Relaxed structures from a DFT study of the Σ57 (774)[1-10] symmetric tilt grain boundary in bcc W

They can include metastable forms and reference structures, such as a clean host or a free molecule. Learned potentials proposed many of the starting structures, and made any amorphous part.

One form of the boundary (W86), relaxed in r2SCAN:
86
Lattice="4.4816 0 0 -2.2408 11.9627 0 0 0 26.1342" pbc="T T T"
W 2.241 10.743 0.038
W 0 4.034 0.273
W 0 9.269 0.65
W 2.241 2.567 0.869
W 2.241 7.808 1.23
W 0 1.085 1.478
W 0 6.34 1.802
W 0 11.569 2.085
W 2.241 4.888 2.349
W 2.241 10.102 2.738
W 0 3.399 2.946
W 0 8.637 3.326
W 2.241 1.933 3.489
W 2.241 7.192 3.96
W 0 0.446 4.173
W 0 5.74 4.476
W 0 10.937 4.73
W 2.241 4.305 4.89
W 2.241 9.433 5.527
W 0 2.754 5.619
W 0 7.962 5.939
W 2.241 1.274 5.992
W 2.241 3.677 7.265
W 0 5.196 7.299
W 0 10.458 7.274
W 2.241 11.885 7.543
W 2.241 6.698 7.803
W 2.241 1.372 8.538
W 0 8.104 8.594
W 0 2.882 8.977
W 2.241 9.602 9.144
W 2.241 4.417 9.636
W 0 11.054 9.832
W 0 5.854 10.064
W 0 0.572 10.412
W 2.241 7.318 10.636
W 2.241 2.052 11.082
W 0 8.753 11.264
W 0 3.526 11.629
W 2.241 10.233 11.864
W 2.241 5.012 12.201
W 0 11.702 12.486
W 0 6.463 12.765
W 0 1.219 13.105
W 2.241 7.929 13.34
W 2.241 2.694 13.717
W 0 9.395 13.936
W 0 4.154 14.297
W 2.241 10.878 14.545
W 2.241 5.623 14.87
W 2.241 0.394 15.152
W 0 7.075 15.416
W 0 1.86 15.806
W 2.241 8.563 16.013
W 2.241 3.326 16.393
W 0 10.03 16.557
W 0 4.771 17.027
W 2.241 11.516 17.24
W 2.241 6.222 17.543
W 2.241 1.026 17.797
W 0 7.657 17.957
W 0 2.53 18.594
W 2.241 9.208 18.686
W 2.241 4.001 19.006
W 0 10.688 19.059
W 2.241 1.505 20.341
W 0 8.285 20.332
W 2.241 6.766 20.366
W 0 0.078 20.611
W 0 5.265 20.87
W 0 10.591 21.605
W 2.241 3.859 21.661
W 2.241 9.081 22.044
W 0 2.36 22.211
W 0 7.546 22.703
W 2.241 0.909 22.899
W 2.241 6.108 23.131
W 2.241 11.391 23.479
W 0 4.645 23.703
W 0 9.911 24.149
W 2.241 3.21 24.332
W 2.241 8.436 24.696
W 0 1.73 24.931
W 0 6.951 25.268
W 2.241 0.261 25.553
W 2.241 5.5 25.832

One form of the boundary (W86), relaxed in r2SCAN:
86
Lattice="4.4816 0 0 -2.2408 11.9627 0 0 0 26.134" pbc="T T T"
W -1.12 7.2 0.006
W 1.12 0.481 0.346
W 1.12 5.72 0.625
W 1.12 10.993 0.91
W 3.361 4.251 1.248
W -1.12 9.507 1.483
W 1.12 2.771 1.847
W 1.12 8.033 2.03
W 3.361 1.336 2.475
W -1.12 6.553 2.7
W -1.12 11.835 3.047
W 1.12 5.072 3.28
W 1.12 10.397 3.475
W 3.361 3.621 3.968
W -1.12 8.862 4.135
W 1.12 2.122 4.518
W 1.12 7.352 4.574
W 3.361 0.716 5.308
W 3.361 5.903 5.568
W 1.12 4.476 5.837
W 1.12 9.659 5.846
W -1.12 11.177 5.813
W 1.12 7.256 7.12
W 1.12 1.981 7.172
W -1.12 8.736 7.492
W 3.361 3.452 7.584
W 1.12 10.287 8.222
W 1.12 4.956 8.382
W -1.12 11.722 8.636
W -1.12 6.428 8.938
W 3.361 1.211 9.152
W 1.12 7.915 9.622
W 1.12 2.656 9.785
W -1.12 9.381 10.166
W 3.361 4.122 10.373
W 1.12 10.869 10.762
W 1.12 5.588 11.026
W 1.12 0.359 11.309
W -1.12 7.067 11.633
W 3.361 1.828 11.881
W 1.12 8.549 12.242
W 1.12 3.288 12.462
W -1.12 10.016 12.838
W 3.361 4.763 13.073
W 1.12 11.482 13.413
W 1.12 6.243 13.692
W 1.12 0.97 13.977
W -1.12 7.712 14.315
W 3.361 2.456 14.55
W 1.12 9.192 14.914
W 1.12 3.93 15.096
W -1.12 10.627 15.542
W 3.361 5.41 15.767
W 3.361 0.128 16.114
W 1.12 6.891 16.347
W 1.12 1.565 16.542
W -1.12 8.342 17.035
W 3.361 3.1 17.201
W 1.12 4.61 17.641
W 1.12 9.841 17.585
W -1.12 11.246 18.375
W -1.12 6.059 18.635
W 3.361 0.785 18.88
W 1.12 2.304 18.913
W 1.12 7.486 18.904
W 1.12 4.707 20.187
W 1.12 9.981 20.239
W 3.361 3.227 20.559
W -1.12 8.511 20.651
W 1.12 1.676 21.289
W 1.12 7.007 21.449
W 3.361 0.241 21.703
W 3.361 5.534 22.005
W -1.12 10.752 22.219
W 1.12 4.048 22.689
W 1.12 9.307 22.852
W 3.361 2.581 23.233
W -1.12 7.841 23.44
W 1.12 1.093 23.829
W 1.12 6.374 24.093
W 1.12 11.603 24.376
W 3.361 4.896 24.7
W -1.12 10.135 24.948
W 1.12 3.413 25.309
W 1.12 8.674 25.529
W 3.361 1.947 25.905

One form of the boundary (W174), relaxed in r2SCAN:
174
Lattice="8.9633 0 0 -2.2408 11.9627 0 0 0 26.4626" pbc="T T T"
W 0.005 3.984 0.209
W 4.479 3.994 0.178
W 4.479 9.248 0.532
W 0.005 9.256 0.537
W 2.245 2.522 0.794
W 6.721 2.513 0.78
W 2.243 7.785 1.138
W 6.722 7.795 1.085
W 0.006 1.046 1.394
W 4.477 1.049 1.392
W 0.016 6.309 1.687
W 4.468 6.308 1.682
W 0.004 11.536 2.009
W 4.48 11.534 2.004
W 6.721 4.833 2.217
W 2.244 4.838 2.258
W 6.724 10.091 2.638
W 2.241 10.089 2.651
W 0.008 3.354 2.87
W 4.476 3.357 2.864
W 0.013 8.624 3.234
W 4.47 8.622 3.229
W 2.242 1.901 3.446
W 6.724 1.868 3.419
W 6.723 7.181 3.631
W 2.241 7.174 3.86
W 0.004 0.415 4.108
W 4.48 0.418 4.106
W 0.042 5.682 4.324
W 4.443 5.682 4.323
W 0.01 10.908 4.682
W 4.472 10.9 4.676
W 6.723 4.173 4.758
W 2.242 4.288 4.854
W 2.244 9.412 5.468
W 6.722 9.451 5.451
W -0.004 2.714 5.598
W 4.486 2.718 5.595
W 0.005 7.93 5.906
W 4.478 7.927 5.903
W 6.722 1.249 5.953
W 2.244 1.252 5.972
W 6.724 6.446 5.989
W 6.723 3.787 7.247
W 2.239 3.69 7.265
W 0.041 5.209 7.343
W 4.441 5.208 7.344
W -0.027 10.469 7.269
W 4.509 10.479 7.261
W 2.239 11.899 7.583
W 6.723 11.918 7.625
W 2.241 6.706 7.902
W 6.721 6.782 8.368
W 2.241 1.398 8.543
W 6.721 1.426 8.517
W 0.041 8.174 8.662
W 4.441 8.177 8.658
W -0.005 2.912 9.011
W 4.486 2.909 9.012
W 6.72 9.648 9.214
W 2.241 9.653 9.18
W 2.243 4.435 9.656
W 6.719 4.412 9.692
W 0.001 11.092 9.868
W 4.479 11.101 9.86
W 0.023 5.874 10.154
W 4.458 5.874 10.158
W -0.002 0.604 10.458
W 4.482 0.603 10.451
W 2.242 7.346 10.706
W 6.719 7.363 10.833
W 2.241 2.077 11.115
W 6.721 2.063 11.117
W 0.01 8.803 11.337
W 4.47 8.804 11.339
W 0 3.545 11.666
W 4.479 3.55 11.679
W 2.242 10.275 11.927
W 6.719 10.281 11.941
W 2.244 5.031 12.256
W 6.717 5.027 12.279
W 0.002 11.736 12.543
W 4.478 11.736 12.542
W 0.008 6.497 12.829
W 4.472 6.498 12.843
W 0 1.245 13.166
W 4.48 1.245 13.164
W 2.243 7.969 13.409
W 6.718 7.979 13.441
W 2.244 2.715 13.763
W 6.717 2.707 13.769
W 0.002 9.449 14.012
W 4.478 9.44 14.025
W 0 4.168 14.317
W 4.48 4.178 14.37
W 2.245 10.913 14.623
W 6.716 10.917 14.626
W 2.254 5.654 14.913
W 6.707 5.654 14.918
W 2.242 0.429 15.235
W 6.719 0.426 15.24
W 0.001 7.13 15.449
W 4.478 7.125 15.49
W -0.002 1.872 15.869
W 4.482 1.874 15.883
W 2.246 8.605 16.096
W 6.715 8.609 16.101
W 2.252 3.341 16.46
W 6.709 3.338 16.465
W -0.001 10.094 16.65
W 4.48 10.062 16.678
W -0.001 4.782 16.862
W 4.482 4.788 17.091
W 2.242 11.545 17.337
W 6.719 11.547 17.339
W 2.28 6.281 17.555
W 6.681 6.281 17.555
W 2.25 1.062 17.907
W 6.712 1.054 17.914
W 0 7.79 17.99
W 4.48 7.675 18.086
W 0.001 2.512 18.682
W 4.479 2.55 18.7
W 2.237 9.244 18.826
W 6.726 9.249 18.83
W 2.244 4.035 19.135
W 6.717 4.032 19.137
W -0.002 5.517 19.22
W 0.001 10.714 19.184
W 4.479 10.71 19.204
W 2.214 1.484 20.492
W 6.75 1.494 20.5
W 0 8.176 20.479
W 4.483 8.272 20.497
W 2.281 6.755 20.575
W 6.682 6.754 20.574
W 4.483 0.064 20.814
W 0 0.045 20.856
W 4.481 5.257 21.134
W 0.002 5.181 21.599
W 0.001 10.536 21.749
W 4.482 10.565 21.774
W 2.282 3.785 21.89
W 6.682 3.789 21.893
W 2.236 9.054 22.244
W 6.728 9.051 22.242
W 0.002 2.314 22.445
W 4.481 2.31 22.411
W 4.48 7.528 22.887
W 0.003 7.551 22.923
W 2.244 0.862 23.091
W 6.721 0.871 23.1
W 2.264 6.088 23.389
W 6.7 6.089 23.386
W 2.241 11.36 23.682
W 6.725 11.359 23.689
W 4.48 4.617 23.938
W 0.003 4.599 24.065
W 0.002 9.899 24.348
W 4.481 9.886 24.346
W 2.253 3.159 24.57
W 6.713 3.159 24.569
W 2.243 8.412 24.91
W 6.722 8.418 24.897
W 0.003 1.682 25.172
W 4.48 1.687 25.159
W 0.006 6.935 25.51
W 4.478 6.932 25.488
W 2.245 0.227 25.773
W 6.721 0.226 25.774
W 2.251 5.465 26.074
W 6.714 5.466 26.061
W 2.242 10.718 26.395
W 6.722 10.718 26.398

One form of the boundary (W86), relaxed in r2SCAN:
86
Lattice="4.4816 0 0 -2.2408 11.9627 0 0 0 26.2307" pbc="T T T"
W 2.241 8.292 0.004
W 0 1.569 0.327
W 0 6.811 0.622
W 2.241 0.106 0.91
W 2.241 5.334 1.236
W 2.241 10.6 1.497
W 0 3.869 1.834
W 0 9.129 2.074
W 2.241 2.404 2.429
W 2.241 7.665 2.64
W 0 0.933 3
W 0 6.15 3.303
W 0 11.429 3.57
W 2.241 4.693 3.961
W 2.241 9.976 4.184
W 0 3.203 4.525
W 0 8.487 4.741
W 2.241 1.797 5.057
W 2.241 7.113 5.125
W 0 0.281 5.684
W 0 5.311 6.089
W 0 10.691 6.163
W 2.241 9.273 7.027
W 2.241 6.18 7.328
W 0 7.799 7.446
W 2.241 0.966 7.459
W 0 2.463 7.576
W 2.241 3.837 8.361
W 0 10.555 8.79
W 0 5.314 9.028
W 0 0.063 9.223
W 2.241 6.887 9.706
W 2.241 1.604 9.923
W 0 8.309 10.185
W 0 3.038 10.435
W 2.241 9.764 10.727
W 2.241 4.515 11.067
W 0 11.224 11.368
W 0 5.977 11.671
W 0 0.728 11.931
W 2.241 7.464 12.279
W 2.241 2.203 12.533
W 0 8.924 12.868
W 0 3.671 13.119
W 2.241 10.394 13.442
W 2.241 5.151 13.737
W 0 11.857 14.025
W 0 6.628 14.351
W 0 1.362 14.613
W 2.241 8.093 14.95
W 2.241 2.834 15.189
W 0 9.558 15.544
W 0 4.298 15.755
W 2.241 11.03 16.116
W 2.241 5.812 16.418
W 2.241 0.534 16.686
W 0 7.27 17.076
W 0 1.986 17.299
W 2.241 8.759 17.64
W 2.241 3.475 17.856
W 0 4.85 18.24
W 0 10.166 18.173
W 2.241 11.682 18.799
W 2.241 6.651 19.204
W 2.241 1.271 19.278
W 0 2.689 20.142
W 0 5.783 20.443
W 2.241 4.163 20.562
W 0 10.996 20.574
W 2.241 9.5 20.691
W 0 8.125 21.476
W 2.241 1.408 21.906
W 2.241 6.649 22.143
W 2.241 11.899 22.338
W 0 5.075 22.822
W 0 10.358 23.038
W 2.241 3.653 23.3
W 2.241 8.924 23.551
W 0 2.199 23.843
W 0 7.447 24.183
W 2.241 0.739 24.484
W 2.241 5.985 24.786
W 2.241 11.234 25.046
W 0 4.499 25.394
W 0 9.76 25.648
W 2.241 3.039 25.983

One form of the boundary (W172), relaxed in r2SCAN:
172
Lattice="8.9633 0 0 2.2408 11.9627 0 0 0 26.1783" pbc="T T T"
W 3.332 0.152 0.28
W 7.866 0.158 0.27
W 7.843 5.389 0.546
W 3.355 5.402 0.555
W 7.844 10.658 0.761
W 3.353 10.653 0.892
W 1.116 3.939 1.213
W 5.599 3.944 1.18
W 5.564 9.181 1.489
W 10.112 9.185 1.482
W 3.336 2.464 1.78
W 7.861 2.469 1.78
W 7.841 7.7 1.964
W 3.355 7.759 2.022
W 5.601 1.041 2.153
W 1.115 1.014 2.467
W 5.6 6.24 2.665
W 10.079 6.235 2.672
W 5.517 11.459 2.942
W 10.16 11.46 2.943
W 3.354 4.726 3.151
W 7.842 4.746 3.169
W 7.838 9.982 3.24
W 3.359 10.055 3.769
W 5.601 3.331 4.001
W 1.117 3.242 4.121
W 3.387 1.837 4.434
W 7.811 1.843 4.437
W 3.359 7.026 4.444
W 7.843 7.108 4.449
W 5.563 8.535 4.375
W 10.122 8.536 4.383
W 5.601 0.31 4.485
W 7.849 9.878 5.726
W 3.378 4.622 5.755
W 7.833 4.632 5.763
W 5.506 11.276 5.862
W 10.188 11.282 5.864
W 5.605 6.099 6.167
W 10.086 6.105 6.16
W 1.122 0.866 6.339
W 5.607 0.954 6.8
W 7.847 7.58 6.95
W 3.363 7.677 6.864
W 7.887 2.348 7.108
W 3.327 2.35 7.105
W 5.566 9.069 7.427
W 10.127 9.07 7.431
W 1.125 3.825 7.657
W 5.605 3.818 7.672
W 3.363 10.558 7.954
W 7.848 10.546 8.146
W 3.363 5.295 8.307
W 7.849 5.269 8.33
W 3.33 0.041 8.582
W 7.881 0.042 8.591
W 5.598 6.749 8.892
W 10.095 6.752 8.892
W 1.122 1.515 9.148
W 5.609 1.536 9.269
W 3.362 8.233 9.498
W 7.849 8.213 9.543
W 3.356 2.982 9.785
W 7.856 2.979 9.794
W 5.595 9.692 10.088
W 10.098 9.703 10.107
W 1.125 4.451 10.38
W 5.605 4.455 10.39
W 3.358 11.17 10.667
W 7.855 11.176 10.721
W 3.363 5.928 10.97
W 7.848 5.918 10.983
W 3.354 0.675 11.255
W 7.856 0.681 11.292
W 5.602 7.39 11.581
W 10.091 7.393 11.586
W 1.115 2.145 11.856
W 5.615 2.156 11.886
W 3.358 8.867 12.175
W 7.854 8.862 12.189
W 3.362 3.625 12.445
W 7.851 3.611 12.478
W 5.601 10.315 12.727
W 10.091 10.334 12.805
W 1.119 5.091 13.065
W 5.611 5.092 13.064
W 3.338 11.805 13.359
W 7.872 11.81 13.369
W 3.361 6.574 13.635
W 7.849 6.561 13.645
W 3.361 1.305 13.851
W 7.851 1.309 13.982
W 5.605 8.019 14.269
W 10.088 8.024 14.303
W 1.092 2.778 14.572
W 5.64 2.781 14.578
W 3.343 9.494 14.869
W 7.868 9.498 14.869
W 7.849 4.204 15.112
W 3.363 4.263 15.053
W 5.603 10.922 15.242
W 10.089 10.948 15.556
W 1.125 5.727 15.761
W 5.604 5.723 15.754
W 1.044 0.503 16.032
W 5.687 0.504 16.031
W 7.85 7.236 16.241
W 3.366 1.981 16.329
W 3.362 7.217 16.258
W 7.845 1.907 16.858
W 5.603 8.632 17.091
W 10.087 8.721 17.21
W 1.082 3.426 17.472
W 5.641 3.428 17.464
W 3.361 4.854 17.539
W 7.845 4.937 17.533
W 3.393 10.12 17.527
W 7.817 10.126 17.524
W 5.603 11.652 17.574
W 3.355 2.085 18.815
W 7.826 7.341 18.844
W 3.371 7.331 18.853
W 1.016 0.681 18.953
W 5.698 0.687 18.951
W 1.119 5.858 19.25
W 5.599 5.864 19.256
W 10.082 11.096 19.429
W 5.597 11.009 19.89
W 7.841 4.286 19.953
W 3.357 4.383 20.039
W 3.317 9.615 20.197
W 7.877 9.613 20.195
W 1.077 2.893 20.52
W 5.638 2.894 20.516
W 10.079 8.137 20.746
W 5.599 8.145 20.761
W 7.841 1.405 21.044
W 3.356 1.417 21.235
W 3.355 6.694 21.42
W 7.841 6.667 21.397
W 3.323 11.921 21.68
W 7.874 11.922 21.671
W 1.109 5.211 21.981
W 5.606 5.214 21.981
W 10.082 10.448 22.237
W 5.595 10.427 22.358
W 7.842 3.729 22.588
W 3.355 3.75 22.632
W 3.348 8.983 22.883
W 7.848 8.981 22.875
W 1.106 2.26 23.197
W 5.61 2.27 23.177
W 5.599 7.507 23.48
W 10.079 7.512 23.469
W 3.349 0.787 23.81
W 7.846 0.793 23.756
W 3.356 6.045 24.072
W 7.841 6.035 24.059
W 7.85 11.288 24.344
W 3.348 11.282 24.381
W 1.113 4.569 24.675
W 5.602 4.573 24.67
W 10.089 9.818 24.945
W 5.589 9.807 24.976
W 3.35 3.101 25.278
W 7.846 3.096 25.264
W 7.842 8.338 25.534
W 3.353 8.352 25.567
W 5.603 1.648 25.816
W 1.113 1.629 25.894
W 5.593 6.871 26.153
W 10.085 6.871 26.154

The cleaved cell (W86), relaxed in r2SCAN:
86
Lattice="4.4816 0 0 -2.2408 11.9627 0 0 0 39.1342" pbc="T T F"
W 2.241 3.814 7.044
W 0 10.545 7.346
W 0 5.212 7.554
W 2.241 11.955 7.798
W 2.241 6.695 8.095
W 2.241 1.459 8.335
W 0 8.13 8.599
W 0 2.875 8.83
W 2.241 9.596 9.056
W 2.241 4.37 9.49
W 0 11.077 9.776
W 0 5.817 10.078
W 0 0.57 10.345
W 2.241 7.294 10.65
W 2.241 2.056 10.964
W 0 8.765 11.228
W 0 3.516 11.566
W 2.241 10.242 11.827
W 2.241 4.992 12.179
W 0 11.717 12.452
W 0 6.453 12.75
W 0 1.229 13.055
W 2.241 7.935 13.318
W 2.241 2.692 13.661
W 0 9.403 13.902
W 0 4.149 14.259
W 2.241 10.88 14.506
W 2.241 5.613 14.826
W 2.241 0.394 15.098
W 0 7.073 15.381
W 0 1.856 15.751
W 2.241 8.558 15.973
W 2.241 3.319 16.349
W 0 10.031 16.518
W 0 4.771 16.974
W 2.241 11.518 17.187
W 2.241 6.221 17.502
W 2.241 1.031 17.747
W 0 7.665 17.913
W 0 2.53 18.566
W 2.241 9.213 18.664
W 2.241 4.003 18.966
W 0 10.699 19.012
W 2.241 1.499 20.29
W 2.241 6.754 20.32
W 0 8.272 20.286
W 0 0.068 20.553
W 0 5.247 20.796
W 0 10.576 21.55
W 2.241 3.841 21.615
W 2.241 9.074 22.004
W 0 2.352 22.188
W 0 7.529 22.654
W 2.241 0.892 22.85
W 2.241 6.087 23.083
W 2.241 11.376 23.436
W 0 4.628 23.666
W 0 9.901 24.098
W 2.241 3.198 24.292
W 2.241 8.42 24.639
W 0 1.721 24.878
W 0 6.939 25.213
W 2.241 0.259 25.503
W 2.241 5.489 25.789
W 2.241 10.744 26.109
W 0 4.019 26.357
W 0 9.263 26.701
W 2.241 2.559 26.953
W 2.241 7.791 27.307
W 0 1.08 27.576
W 0 6.316 27.903
W 0 11.578 28.191
W 2.241 4.852 28.467
W 2.241 10.089 28.803
W 0 3.378 29.054
W 0 8.631 29.368
W 2.241 1.931 29.645
W 2.241 7.147 30.081
W 0 0.432 30.318
W 0 5.688 30.531
W 0 10.982 30.811
W 2.241 4.259 31.035
W 2.241 9.507 31.344
W 0 2.781 31.576
W 0 8.096 31.794
W 2.241 1.384 32.09

The cleaved cell (W86), relaxed in r2SCAN:
86
Lattice="4.4816 0 0 -2.2408 11.9627 0 0 0 39.1342" pbc="T T F"
W 2.241 0.921 6.641
W 0 2.301 7.122
W 2.241 3.769 7.669
W 0 10.518 7.973
W 0 5.202 8.203
W 2.241 11.923 8.444
W 2.241 6.659 8.771
W 2.241 1.462 9.053
W 0 8.113 9.282
W 0 2.905 9.643
W 2.241 9.554 9.756
W 2.241 4.382 10.224
W 0 11.065 10.47
W 0 5.831 10.802
W 0 0.575 11.088
W 2.241 7.301 11.359
W 2.241 2.058 11.738
W 0 8.769 11.937
W 0 3.525 12.315
W 2.241 10.242 12.537
W 2.241 5.001 12.894
W 0 11.718 13.167
W 0 6.464 13.46
W 0 1.219 13.785
W 2.241 7.936 14.03
W 2.241 2.692 14.386
W 0 9.403 14.613
W 0 4.156 14.975
W 2.241 10.88 15.225
W 2.241 5.62 15.548
W 2.241 0.394 15.818
W 0 7.079 16.099
W 0 1.864 16.475
W 2.241 8.564 16.687
W 2.241 3.325 17.073
W 0 10.034 17.235
W 0 4.775 17.708
W 2.241 11.52 17.905
W 2.241 6.226 18.225
W 2.241 1.029 18.473
W 0 7.666 18.634
W 0 2.524 19.274
W 2.241 9.216 19.375
W 2.241 4.008 19.683
W 0 10.704 19.734
W 2.241 1.526 21.014
W 2.241 6.771 21.039
W 0 8.298 20.999
W 0 0.097 21.247
W 0 5.286 21.556
W 2.241 3.868 22.343
W 0 10.601 22.272
W 2.241 9.097 22.716
W 0 2.367 22.897
W 0 7.548 23.367
W 2.241 0.917 23.572
W 2.241 6.11 23.81
W 2.241 11.41 24.152
W 0 4.646 24.381
W 0 9.923 24.807
W 2.241 3.221 25.017
W 2.241 8.441 25.345
W 0 1.752 25.616
W 0 6.95 25.921
W 2.241 0.286 26.217
W 2.241 5.501 26.506
W 2.241 10.767 26.807
W 0 4.033 27.113
W 0 9.28 27.401
W 2.241 2.576 27.733
W 2.241 7.803 28.003
W 0 1.102 28.312
W 0 6.323 28.62
W 0 11.605 28.889
W 2.241 4.867 29.202
W 2.241 10.121 29.484
W 0 3.358 29.912
W 0 8.665 30.06
W 2.241 1.95 30.375
W 2.241 7.2 30.764
W 0 0.477 30.918
W 0 5.744 31.185
W 0 10.996 31.43
W 2.241 4.342 31.639
W 2.241 9.531 32.005
W 0 8.12 32.493
